Relaxed structures from a DFT study of Pd on W's site at the 1/2⟨111⟩ screw dislocation in W (Im-3m)

They can include metastable forms and reference structures, such as a clean host or a free molecule. Learned potentials proposed many of the starting structures, and made any amorphous part.

The defect in the dipole's cell (PdW692), relaxed in PBEsol with the first 510 atoms held:
693
Lattice="27.0911 -24.573 1.3645 27.0911 24.573 -1.3645 0 0 8.1959" pbc="T T T"
W 27.739 21.22 -1.048
W 14.846 12.286 -0.56
W 38.057 12.286 -0.622
W 18.725 10.058 -0.394
W 34.188 10.056 -0.444
W 18.725 14.513 -0.394
W 34.188 14.516 -0.444
W 18.73 5.598 -0.292
W 22.596 7.825 -0.271
W 30.321 7.82 -0.297
W 26.46 10.053 -0.285
W 22.595 12.285 -0.315
W 30.324 12.285 -0.341
W 26.46 14.517 -0.285
W 22.596 16.746 -0.27
W 30.321 16.75 -0.297
W 30.312 3.35 -0.165
W 26.457 5.587 -0.202
W 26.457 18.983 -0.201
W 30.312 21.222 -0.164
W 18.73 1.13 -0.056
W 9.648 3.382 -0.082
W 22.593 3.359 -0.137
W 44.512 5.593 -0.102
W 26.447 1.117 -0.048
W 26.448 23.455 -0.047
W 40.648 3.377 0.072
W 9.663 7.834 0.073
W 34.16 -3.37 0.227
W 14.889 -1.138 0.218
W 38.027 -1.144 0.23
W 40.638 7.83 0.151
W 47.11 -3.366 0.29
W 13.558 5.616 0.33
W 13.552 10.061 0.293
W 4.501 -1.111 0.377
W 43.255 -1.134 0.372
W 50.966 -1.122 0.412
W 36.764 5.599 0.416
W 36.767 10.057 0.356
W 36.767 14.515 0.355
W 14.84 -5.6 0.491
W 8.349 1.134 0.536
W 47.103 1.11 0.531
W 17.436 7.83 0.506
W 32.897 7.823 0.546
W 17.432 12.285 0.46
W 32.9 12.285 0.502
W 32.897 16.749 0.546
W 38.052 -10.062 0.614
W 38.046 -5.617 0.577
W 4.494 3.365 0.618
W 21.306 10.056 0.584
W 29.036 10.053 0.603
W 25.172 12.285 0.616
W 21.306 14.514 0.584
W 29.035 14.518 0.603
W 13.577 1.143 0.677
W 36.715 1.137 0.689
W 17.444 3.369 0.681
W 32.885 3.353 0.693
W 21.307 5.595 0.679
W 29.031 5.586 0.688
W 25.172 7.822 0.658
W 25.172 16.748 0.659
W 21.307 18.976 0.68
W 29.031 18.985 0.689
W 10.966 -7.831 0.756
W 41.941 -7.835 0.835
W 10.956 -3.378 0.835
W 25.167 3.355 0.781
W 43.236 3.365 0.773
W 25.166 21.217 0.783
W 21.302 1.125 0.865
W 29.02 1.113 0.852
W 8.365 5.604 0.854
W 43.219 7.826 0.924
W 7.092 -5.594 1.009
W 41.956 -3.383 0.989
W 17.446 -1.116 1.026
W 32.874 -1.131 0.963
W 45.821 -5.601 1.074
W 39.346 1.143 1.141
W 12.257 3.415 1.137
W 39.347 5.603 1.138
W 12.257 7.837 1.137
W 39.348 10.059 1.138
W 32.874 -18.973 1.198
W 49.684 -3.36 1.23
W 7.067 -1.116 1.246
W 36.739 -3.383 1.285
W 45.821 -1.131 1.311
W 16.141 10.059 1.327
W 35.477 12.286 1.317
W 16.141 14.512 1.328
W 36.754 -7.834 1.438
W 13.556 -3.378 1.437
W 3.211 1.126 1.408
W 49.675 1.114 1.422
W 16.149 5.603 1.419
W 35.477 7.826 1.351
W 35.476 16.746 1.351
W 13.547 -12.287 1.528
W 36.758 -12.287 1.467
W 13.547 -7.831 1.515
W 35.459 3.365 1.501
W 20.017 7.828 1.501
W 23.884 10.054 1.53
W 31.611 10.053 1.461
W 20.015 12.285 1.454
W 27.748 12.285 1.518
W 23.884 14.516 1.531
W 31.611 14.518 1.461
W 20.017 16.743 1.502
W 10.935 1.141 1.594
W 41.98 1.137 1.584
W 7.069 3.37 1.591
W 45.81 3.354 1.582
W 23.882 5.591 1.617
W 31.605 5.588 1.551
W 27.747 7.82 1.56
W 27.747 16.75 1.561
W 23.882 18.98 1.618
W 31.605 18.983 1.552
W 40.643 -10.062 1.658
W 40.648 -5.617 1.696
W 16.163 1.133 1.737
W 31.592 1.111 1.744
W 20.019 3.365 1.655
W 27.739 3.351 1.683
W 27.739 21.22 1.684
W 9.673 -5.6 1.781
W 23.876 1.121 1.778
W 27.728 -23.452 1.859
W 44.527 -7.831 1.871
W 35.441 -1.134 1.903
W 10.956 5.617 1.943
W 41.931 5.599 1.859
W 41.928 10.058 1.919
W 23.865 -21.221 1.955
W 44.535 -3.37 2.048
W 40.669 -1.142 2.046
W 5.793 -3.355 2.058
W 16.145 -3.365 2.138
W 9.624 -1.138 2.056
W 38.057 7.83 2.124
W 38.057 12.286 2.11
W 35.455 -5.603 2.22
W 1.929 -1.114 2.218
W 48.393 -1.127 2.232
W 38.048 3.378 2.202
W 14.85 7.834 2.201
W 14.846 12.286 2.172
W 35.463 -14.513 2.311
W 5.783 1.13 2.329
W 52.247 1.117 2.321
W 18.725 10.058 2.338
W 34.188 10.056 2.288
W 18.725 14.513 2.338
W 34.188 14.516 2.288
W 44.537 1.116 2.394
W 14.865 3.382 2.354
W 48.383 3.351 2.439
W 18.73 5.598 2.44
W 34.182 5.592 2.377
W 30.321 7.82 2.435
W 26.46 10.053 2.447
W 22.595 12.285 2.417
W 30.324 12.285 2.391
W 26.46 14.517 2.447
W 30.321 16.75 2.435
W 39.348 -12.287 2.501
W 12.256 -10.059 2.502
W 39.347 -7.838 2.502
W 12.257 -5.603 2.502
W 39.347 -3.416 2.502
W 12.258 -1.144 2.499
W 26.457 5.587 2.53
W 22.596 7.825 2.461
W 22.596 16.746 2.462
W 26.457 18.983 2.531
W 34.158 1.115 2.613
W 9.648 3.382 2.65
W 22.593 3.359 2.595
W 30.312 3.35 2.567
W 44.512 5.593 2.63
W 30.312 21.222 2.568
W 18.73 1.13 2.676
W 26.447 1.117 2.684
W 26.448 23.455 2.685
W 43.239 -5.604 2.786
W 40.648 3.377 2.804
W 9.663 7.834 2.805
W 26.437 -21.217 2.856
W 8.368 -3.366 2.867
W 40.638 7.83 2.883
W 34.16 -3.37 2.959
W 47.11 -3.366 3.022
W 14.889 -1.138 2.95
W 38.027 -1.144 2.962
W 13.552 10.061 3.025
W 34.168 -16.743 3.132
W 4.501 -1.111 3.109
W 43.255 -1.134 3.104
W 50.966 -1.122 3.144
W 13.558 5.616 3.062
W 36.764 5.599 3.148
W 36.767 10.057 3.088
W 36.767 14.515 3.087
W 14.84 -5.6 3.223
W 17.436 7.83 3.238
W 17.432 12.285 3.192
W 32.9 12.285 3.234
W 38.052 -14.512 3.345
W 38.052 -10.062 3.346
W 38.046 -5.617 3.309
W 8.349 1.134 3.268
W 47.103 1.11 3.263
W 32.897 7.823 3.278
W 21.306 10.056 3.316
W 29.036 10.053 3.335
W 25.172 12.285 3.348
W 21.306 14.514 3.316
W 29.035 14.518 3.335
W 32.897 16.749 3.278
W 13.577 1.143 3.409
W 36.715 1.138 3.421
W 4.494 3.365 3.35
W 17.444 3.369 3.413
W 32.885 3.353 3.425
W 21.307 5.595 3.411
W 29.031 5.586 3.42
W 25.172 7.822 3.39
W 25.172 16.748 3.391
W 21.307 18.976 3.412
W 29.031 18.985 3.421
W 10.966 -7.831 3.488
W 25.167 3.355 3.513
W 43.236 3.365 3.505
W 25.166 21.217 3.515
W 41.941 -7.835 3.567
W 10.956 -3.378 3.567
W 21.302 1.125 3.597
W 29.02 1.113 3.584
W 8.365 5.604 3.586
W 7.092 -5.594 3.741
W 41.956 -3.383 3.721
W 32.874 -1.131 3.695
W 43.219 7.826 3.656
W 29.011 -21.213 3.774
W 45.821 -5.601 3.806
W 17.446 -1.116 3.758
W 32.874 -18.973 3.93
W 39.346 1.143 3.873
W 12.257 3.415 3.869
W 39.347 5.603 3.87
W 12.257 7.837 3.869
W 39.348 10.059 3.87
W 36.739 -3.383 4.017
W 49.684 -3.36 3.962
W 7.067 -1.116 3.978
W 45.821 -1.131 4.042
W 35.477 12.286 4.049
W 3.211 1.126 4.14
W 35.477 7.826 4.083
W 16.141 10.059 4.059
W 16.141 14.512 4.06
W 35.476 16.746 4.083
W 36.758 -12.287 4.199
W 13.547 -7.831 4.247
W 36.754 -7.834 4.17
W 13.556 -3.378 4.169
W 49.675 1.114 4.154
W 35.459 3.365 4.233
W 16.149 5.603 4.151
W 20.017 7.828 4.233
W 31.611 10.053 4.193
W 20.015 12.285 4.186
W 31.611 14.518 4.193
W 20.017 16.743 4.234
W 13.547 -12.287 4.26
W 10.935 1.141 4.326
W 41.98 1.137 4.316
W 7.069 3.37 4.323
W 45.811 3.354 4.314
W 23.882 5.591 4.349
W 31.605 5.588 4.283
W 27.747 7.82 4.292
W 23.884 10.054 4.262
W 27.748 12.285 4.25
W 23.884 14.516 4.263
W 27.747 16.75 4.293
W 31.605 18.983 4.283
W 40.643 -10.062 4.39
W 40.648 -5.617 4.428
W 20.019 3.365 4.387
W 27.739 3.351 4.415
W 23.882 18.98 4.35
W 27.739 21.22 4.416
W 9.673 -5.6 4.513
W 16.163 1.133 4.469
W 23.876 1.121 4.51
W 31.592 1.111 4.475
W 27.728 -23.452 4.591
W 44.527 -7.831 4.603
W 35.441 -1.134 4.635
W 41.931 5.599 4.591
W 23.865 -21.221 4.687
W 10.956 5.617 4.675
W 41.928 10.058 4.651
W 5.793 -3.355 4.79
W 44.535 -3.37 4.78
W 9.624 -1.138 4.788
W 40.669 -1.142 4.778
W 38.057 12.286 4.842
W 16.145 -3.365 4.87
W 38.048 3.378 4.934
W 14.85 7.834 4.933
W 38.057 7.83 4.856
W 14.846 12.286 4.904
W 35.463 -14.513 5.043
W 35.455 -5.603 4.952
W 1.929 -1.114 4.95
W 48.393 -1.127 4.964
W 34.188 10.056 5.02
W 34.188 14.516 5.02
W 5.783 1.13 5.061
W 44.537 1.116 5.126
W 52.247 1.117 5.053
W 14.865 3.382 5.086
W 34.182 5.592 5.109
W 18.725 10.058 5.07
W 22.595 12.285 5.149
W 30.324 12.285 5.123
W 18.725 14.513 5.07
W 39.348 -12.287 5.233
W 12.256 -10.059 5.234
W 39.347 -7.838 5.234
W 12.257 -5.603 5.234
W 39.347 -3.416 5.234
W 12.258 -1.144 5.231
W 48.383 3.351 5.171
W 18.73 5.598 5.172
W 22.596 7.825 5.193
W 30.321 7.82 5.167
W 26.46 10.053 5.179
W 26.46 14.517 5.179
W 22.596 16.746 5.194
W 30.321 16.75 5.167
W 34.158 1.115 5.345
W 22.593 3.359 5.327
W 30.312 3.35 5.299
W 26.457 5.587 5.262
W 26.457 18.983 5.263
W 30.312 21.222 5.3
W 18.73 1.13 5.408
W 26.447 1.117 5.416
W 9.648 3.382 5.382
W 44.512 5.593 5.362
W 26.448 23.455 5.417
W 43.239 -5.604 5.518
W 40.648 3.377 5.536
W 9.663 7.834 5.537
W 26.437 -21.217 5.588
W 8.368 -3.366 5.599
W 40.638 7.83 5.615
W 34.16 -3.37 5.691
W 14.889 -1.138 5.682
W 38.027 -1.144 5.694
W 47.11 -3.366 5.754
W 4.501 -1.111 5.841
W 43.255 -1.134 5.836
W 13.558 5.616 5.794
W 13.552 10.061 5.757
W 36.767 10.057 5.819
W 36.767 14.515 5.819
W 34.168 -16.743 5.864
W 50.966 -1.122 5.876
W 36.764 5.599 5.88
W 17.432 12.285 5.924
W 14.84 -5.6 5.955
W 38.046 -5.617 6.041
W 8.349 1.134 6
W 47.103 1.11 5.995
W 17.436 7.83 5.97
W 32.897 7.823 6.01
W 21.306 10.056 6.048
W 32.9 12.285 5.966
W 21.306 14.514 6.048
W 32.897 16.749 6.01
W 38.052 -14.512 6.077
W 38.052 -10.062 6.078
W 13.577 1.143 6.141
W 4.494 3.365 6.082
W 17.444 3.369 6.145
W 21.307 5.595 6.143
W 25.172 7.822 6.122
W 29.036 10.053 6.067
W 25.172 12.285 6.08
W 29.035 14.518 6.067
W 25.172 16.748 6.123
W 21.307 18.976 6.144
W 10.966 -7.831 6.22
W 36.715 1.138 6.153
W 25.167 3.355 6.245
W 32.885 3.353 6.157
W 43.236 3.365 6.237
W 29.031 5.586 6.152
W 29.031 18.985 6.153
W 25.166 21.217 6.247
W 41.941 -7.835 6.299
W 10.956 -3.378 6.299
W 21.302 1.125 6.329
W 29.02 1.113 6.316
W 8.365 5.604 6.318
W 32.874 -1.131 6.427
W 43.219 7.826 6.388
W 29.011 -21.213 6.506
W 7.092 -5.594 6.473
W 45.821 -5.601 6.538
W 41.956 -3.383 6.453
W 17.446 -1.116 6.49
W 39.346 1.143 6.604
W 12.257 3.415 6.601
W 39.347 5.603 6.602
W 12.257 7.837 6.601
W 39.348 10.059 6.602
W 32.874 -18.973 6.662
W 36.739 -3.383 6.749
W 49.684 -3.36 6.693
W 7.067 -1.116 6.71
W 45.821 -1.131 6.774
W 35.477 7.826 6.815
W 16.141 10.059 6.791
W 35.477 12.286 6.781
W 16.141 14.512 6.792
W 35.476 16.746 6.815
W 36.758 -12.287 6.931
W 36.754 -7.834 6.902
W 13.556 -3.378 6.901
W 3.211 1.126 6.872
W 49.675 1.114 6.886
W 16.149 5.603 6.883
W 31.611 10.053 6.925
W 20.015 12.285 6.918
W 31.611 14.518 6.926
W 13.547 -12.287 6.992
W 13.547 -7.831 6.979
W 41.98 1.137 7.048
W 35.459 3.365 6.965
W 45.81 3.354 7.046
W 31.605 5.588 7.015
W 20.017 7.828 6.965
W 27.747 7.82 7.024
W 23.884 10.054 6.994
W 27.748 12.285 6.982
W 23.884 14.516 6.995
W 20.017 16.743 6.966
W 27.747 16.75 7.025
W 31.605 18.983 7.016
W 40.643 -10.062 7.122
W 10.935 1.141 7.058
W 7.069 3.37 7.055
W 20.019 3.365 7.119
W 27.739 3.351 7.147
W 23.882 5.591 7.081
W 23.882 18.98 7.082
W 9.673 -5.6 7.245
W 40.648 -5.617 7.16
W 16.163 1.133 7.201
W 23.876 1.121 7.242
W 31.592 1.111 7.208
W 27.728 -23.452 7.323
W 44.527 -7.831 7.335
W 41.931 5.599 7.323
W 23.865 -21.221 7.419
W 35.441 -1.134 7.367
W 10.956 5.617 7.407
W 41.928 10.058 7.383
W 5.793 -3.355 7.522
W 44.535 -3.37 7.512
W 9.624 -1.138 7.52
W 40.669 -1.142 7.51
W 16.145 -3.365 7.602
W 38.057 7.83 7.588
W 35.455 -5.603 7.684
W 1.929 -1.114 7.682
W 48.393 -1.127 7.696
W 38.048 3.378 7.666
W 14.85 7.834 7.665
W 35.463 -14.513 7.775
W 5.783 1.13 7.793
W 52.247 1.117 7.785
W 14.865 3.382 7.819
W 34.182 5.592 7.841
W 44.537 1.116 7.858
W 48.383 3.351 7.903
W 39.348 -12.287 7.966
W 12.256 -10.059 7.966
W 39.347 -7.838 7.966
W 12.257 -5.603 7.966
W 39.347 -3.416 7.966
W 12.258 -1.144 7.963
W 34.158 1.115 8.077
W 43.239 -5.604 8.25
W 26.437 -21.217 8.32
W 8.368 -3.366 8.331
W 34.168 -16.743 8.596
W 38.052 -14.512 8.809
W 29.011 -21.213 9.238
W 18.72 -3.355 0.215
W 47.091 5.59 0.723
W 29.011 -3.36 1.042
W 25.157 -1.118 0.954
W 25.147 -18.984 1.108
W 25.146 -5.59 1.104
W 21.292 -3.351 1.071
W 21.283 -16.751 1.206
W 29.009 -16.748 1.177
W 25.144 -14.515 1.192
W 29.01 -12.286 1.224
Pd 25.168 -10.054 1.192
W 21.282 -7.821 1.204
W 29.006 -7.828 1.176
W 32.873 -5.599 1.199
W 32.879 -14.514 1.301
W 21.282 -12.284 1.25
W 32.88 -10.059 1.302
W 17.421 -5.593 1.262
W 17.416 -14.516 1.351
W 17.416 -10.057 1.35
W 20.013 -1.112 1.895
W 27.728 -1.122 1.86
W 27.721 -18.98 2.021
W 27.721 -5.593 2.021
W 23.866 -3.354 1.954
W 31.585 -3.366 1.983
W 23.858 -16.749 2.079
W 31.587 -16.744 2.137
W 27.721 -14.518 2.111
W 23.841 -12.308 2.131
W 27.754 -10.06 2.118
W 23.837 -7.797 2.082
W 31.585 -7.829 2.137
W 19.999 -5.59 2.086
W 19.994 -14.516 2.178
W 31.588 -12.286 2.185
W 19.992 -10.053 2.181
W 16.128 -12.287 2.322
W 35.463 -10.06 2.311
W 16.129 -7.827 2.288
W 22.584 -1.113 2.786
W 30.302 -1.127 2.774
W 18.719 -3.353 2.947
W 26.437 -3.359 2.855
W 22.573 -18.986 2.951
W 30.296 -18.976 2.96
W 26.432 -16.747 2.981
W 22.565 -14.524 3.04
W 26.418 -12.263 3.007
W 22.594 -10.053 3.02
W 26.414 -7.854 2.956
W 22.569 -5.581 2.951
W 30.294 -5.598 2.958
W 18.707 -16.75 3.094
W 30.297 -14.515 3.055
W 18.706 -12.285 3.138
W 30.307 -10.057 3.059
W 18.708 -7.824 3.093
W 34.169 -7.831 3.134
W 34.173 -12.286 3.18
W 14.838 -10.058 3.284
W 47.091 5.59 3.455
W 25.157 -1.119 3.686
W 25.147 -18.983 3.84
W 25.148 -5.59 3.838
W 21.293 -3.352 3.804
W 29.01 -3.36 3.775
W 21.284 -16.749 3.938
W 29.009 -16.747 3.91
W 25.145 -14.517 3.926
W 25.143 -10.058 3.948
W 21.281 -7.822 3.938
W 29.007 -7.826 3.909
W 32.873 -5.6 3.931
W 32.878 -14.513 4.033
W 21.279 -12.284 3.984
W 29.01 -12.288 3.957
W 32.877 -10.059 4.035
W 17.422 -5.593 3.994
W 17.417 -14.516 4.083
W 17.417 -10.056 4.083
W 20.013 -1.112 4.627
W 27.728 -1.123 4.592
W 27.715 -5.602 4.745
W 23.865 -3.352 4.686
W 31.584 -3.367 4.715
W 27.721 -18.98 4.754
W 23.857 -16.751 4.811
W 27.715 -14.508 4.837
W 27.72 -10.056 4.839
W 23.857 -7.823 4.805
W 19.999 -5.588 4.819
W 31.587 -16.743 4.87
W 19.994 -14.519 4.911
W 23.855 -12.285 4.854
W 31.59 -12.286 4.918
W 20.003 -10.054 4.907
W 31.587 -7.829 4.87
W 35.463 -10.06 5.043
W 16.129 -7.826 5.02
W 16.128 -12.287 5.054
W 22.585 -1.115 5.518
W 30.302 -1.127 5.506
W 26.438 -3.356 5.587
W 22.574 -18.985 5.683
W 30.296 -18.976 5.692
W 26.433 -16.749 5.712
W 26.431 -7.823 5.709
W 22.578 -5.595 5.685
W 30.296 -5.596 5.69
W 18.72 -3.355 5.678
W 18.708 -16.748 5.826
W 22.574 -14.508 5.774
W 30.298 -14.516 5.787
W 26.432 -12.286 5.758
W 22.569 -10.053 5.772
W 30.287 -10.057 5.792
W 18.706 -7.824 5.825
W 18.704 -12.286 5.87
W 34.171 -12.287 5.911
W 34.167 -7.83 5.865
W 14.838 -10.058 6.016
W 47.091 5.59 6.187
W 25.157 -1.119 6.419
W 21.292 -3.351 6.535
W 29.01 -3.362 6.505
W 25.147 -18.983 6.573
W 29.008 -16.746 6.64
W 25.145 -10.051 6.631
W 29.008 -7.828 6.638
W 25.145 -5.588 6.566
W 21.283 -16.75 6.669
W 25.142 -14.517 6.655
W 21.282 -12.286 6.713
W 29.01 -12.285 6.686
W 21.283 -7.819 6.666
W 17.422 -5.593 6.727
W 32.873 -5.599 6.663
W 17.417 -14.516 6.815
W 32.878 -14.514 6.765
W 17.417 -10.056 6.814
W 32.879 -10.059 6.765
W 27.729 -1.121 7.324
W 23.865 -3.354 7.418
W 31.585 -3.365 7.447
W 20.013 -1.112 7.359
W 27.722 -18.981 7.485
W 23.857 -16.749 7.543
W 27.725 -5.584 7.479
W 31.587 -16.745 7.601
W 19.995 -14.517 7.643
W 27.724 -14.524 7.57
W 23.872 -12.256 7.607
W 31.588 -12.285 7.649
W 19.986 -10.054 7.641
W 27.689 -10.056 7.592
W 23.868 -7.843 7.557
W 31.585 -7.83 7.602
W 20 -5.589 7.55
W 16.126 -12.287 7.786
W 35.463 -10.06 7.775
W 16.127 -7.827 7.752
W 30.302 -1.127 8.238
W 26.436 -3.358 8.32
W 22.585 -1.115 8.25
W 22.574 -18.985 8.415
W 30.296 -18.976 8.424
W 26.432 -16.747 8.445
W 26.445 -7.794 8.43
W 22.572 -5.585 8.41
W 30.295 -5.598 8.423
W 22.569 -14.517 8.499
W 30.297 -14.514 8.519
W 26.449 -12.315 8.48
W 22.542 -10.05 8.496
W 30.299 -10.057 8.517
W 18.708 -16.749 8.558
W 18.706 -12.286 8.602
W 34.171 -12.286 8.643
W 18.708 -7.823 8.557
W 34.168 -7.83 8.597
W 14.838 -10.058 8.748
